Relaxed crystal structures

KCo2ScS4 (P-3m1), relaxed in r2SCAN:
{"group": "P-3m1", "cell": {"a": 3.766, "c": 13.458}, "sites": [["K", "1b", 0, 0, 0.5], ["Sc", "1a", 0, 0, 0], ["Co", "2d", "1/3", "2/3", 0.2727], ["S", "2d", "1/3", "2/3", 0.1035], ["S", "2d", "2/3", "1/3", 0.3305]]}

KMg2Fe3S7 (R3m), relaxed in r2SCAN:
{"group": "R3m", "cell": {"a": 7.467, "c": 18.214}, "sites": [["K", "3a", 0, 0, 0.497], ["Mg", "3a", 0, 0, 0.2473], ["Mg", "3a", 0, 0, 0.8705], ["Fe", "9b", 0.829, 0.171, 0.0444], ["S", "3a", 0, 0, 0.0051], ["S", "9b", 0.5018, 0.4982, 0.0007], ["S", "9b", 0.8413, 0.1587, 0.1651]]}

KMn2ScS4 (P-3m1), relaxed in r2SCAN:
{"group": "P-3m1", "cell": {"a": 3.853, "c": 13.863}, "sites": [["K", "1b", 0, 0, 0.5], ["Sc", "1a", 0, 0, 0], ["Mn", "2d", "1/3", "2/3", 0.2707], ["S", "2d", "1/3", "2/3", 0.098], ["S", "2d", "2/3", "1/3", 0.3378]]}

KFeSc2S5 (P3m1), relaxed in r2SCAN:
{"group": "P3m1", "cell": {"a": 3.851, "c": 14.943}, "sites": [["K", "1a", 0, 0, 0], ["S", "1b", "1/3", "2/3", 0.1492], ["Sc", "1c", "2/3", "1/3", 0.2422], ["S", "1a", 0, 0, 0.3332], ["Fe", "1a", 0, 0, 0.5001], ["S", "1b", "1/3", "2/3", 0.5001], ["S", "1a", 0, 0, 0.6679], ["Sc", "1b", "1/3", "2/3", 0.7581], ["S", "1c", "2/3", "1/3", 0.8517]]}

KY2FeS5 (P3m1), relaxed in r2SCAN:
{"group": "P3m1", "cell": {"a": 4.026, "c": 15.157}, "sites": [["K", "1a", 0, 0, 0], ["S", "1b", "1/3", "2/3", 0.1443], ["Y", "1c", "2/3", "1/3", 0.2426], ["S", "1a", 0, 0, 0.3385], ["Fe", "1a", 0, 0, 0.5014], ["S", "1b", "1/3", "2/3", 0.5021], ["S", "1a", 0, 0, 0.664], ["Y", "1b", "1/3", "2/3", 0.758], ["S", "1c", "2/3", "1/3", 0.8571]]}

KMnRhS3 (R3m), relaxed in r2SCAN:
{"group": "R3m", "cell": {"a": 3.715, "c": 30.491}, "sites": [["K", "3a", 0, 0, 0], ["Rh", "3a", 0, 0, 0.7769], ["Mn", "3a", 0, 0, 0.2251], ["S", "3a", 0, 0, 0.4063], ["S", "3a", 0, 0, 0.1468], ["S", "3a", 0, 0, 0.5917]]}

KMnRhS3 (Cmcm), relaxed in r2SCAN:
{"group": "Cmcm", "cell": {"a": 3.729, "b": 14.163, "c": 9.361}, "sites": [["K", "4c", 0, 0.7523, 0.25], ["Mn", "4c", 0, 0.4735, 0.25], ["Rh", "4a", 0, 0, 0], ["S", "8f", 0, 0.3894, 0.0382], ["S", "4c", 0, 0.0676, 0.25]]}

KMnRhS3 (R-3m), relaxed in r2SCAN:
{"group": "R-3m", "cell": {"a": 3.715, "c": 60.984}, "sites": [["K", "6c", 0, 0, 0.1114], ["Rh", "3a", 0, 0, 0], ["Rh", "3b", 0, 0, 0.5], ["Mn", "6c", 0, 0, 0.7241], ["S", "6c", 0, 0, 0.685], ["S", "6c", 0, 0, 0.4075], ["S", "6c", 0, 0, 0.8148]]}
